Relaxed crystal structures

Ta3Te4Se2 (C2/m), relaxed in r2SCAN+D4:
{"group": "C2/m", "cell": {"a": 14.89, "b": 3.617, "c": 9.264, "beta": 111.57}, "sites": [["Ta", "2a", 0, 0, 0], ["Ta", "4i", 0.3599, 0, 0.7133], ["Te", "4i", 0.2998, 0, 0.376], ["Te", "4i", 0.3554, 0, 0.9993], ["Se", "4i", 0.0246, 0, 0.3024]]}

TaTe3 (Cmcm), relaxed in r2SCAN+D4:
{"group": "Cmcm", "cell": {"a": 3.652, "b": 13.643, "c": 8.725}, "sites": [["Ta", "4c", 0, 0.2386, 0.25], ["Te", "4c", 0, 0.5838, 0.25], ["Te", "8f", 0, 0.1496, 0.5665]]}

TaIrTe4 (Pmn21), relaxed in r2SCAN+D4:
{"group": "Pmn2_1", "cell": {"a": 3.81, "b": 12.554, "c": 13.568}, "sites": [["Ir", "2a", 0, 0.0349, 0], ["Ir", "2a", 0, 0.2532, 0.4932], ["Ta", "2a", 0, 0.5541, 0.0045], ["Ta", "2a", 0, 0.7696, 0.4913], ["Te", "2a", 0, 0.0644, 0.3989], ["Te", "2a", 0, 0.1773, 0.852], ["Te", "2a", 0, 0.3488, 0.1046], ["Te", "2a", 0, 0.3936, 0.644], ["Te", "2a", 0, 0.5648, 0.3929], ["Te", "2a", 0, 0.6941, 0.8587], ["Te", "2a", 0, 0.8462, 0.0937], ["Te", "2a", 0, 0.913, 0.6344]]}

Ta3SiTe6 (Pnma), relaxed in r2SCAN+D4:
{"group": "Pnma", "cell": {"a": 6.375, "b": 14.349, "c": 11.528}, "sites": [["Ta", "4c", 0.0298, 0.25, 0.188], ["Ta", "4c", 0.3047, 0.25, 0.5312], ["Ta", "4c", 0.3339, 0.25, 0.8361], ["Si", "4c", 0.4247, 0.25, 0.0752], ["Te", "8d", 0.1469, 0.1236, 0.9981], ["Te", "8d", 0.153, 0.1185, 0.6817], ["Te", "8d", 0.2016, 0.1197, 0.3436]]}

Ta2MoTe6 (C2/m), relaxed in r2SCAN+D4:
{"group": "C2/m", "cell": {"a": 15.046, "b": 3.667, "c": 9.542, "beta": 113.33}, "sites": [["Mo", "2a", 0, 0, 0], ["Ta", "4i", 0.364, 0, 0.7125], ["Te", "4i", 0.0053, 0, 0.3016], ["Te", "4i", 0.292, 0, 0.3793], ["Te", "4i", 0.3564, 0, 0.9844]]}

TaTe2 (P-3m1), relaxed in r2SCAN+D4:
{"group": "P-3m1", "cell": {"a": 3.709, "c": 6.991}, "sites": [["Ta", "1a", 0, 0, 0], ["Te", "2d", "1/3", "2/3", 0.2564]]}
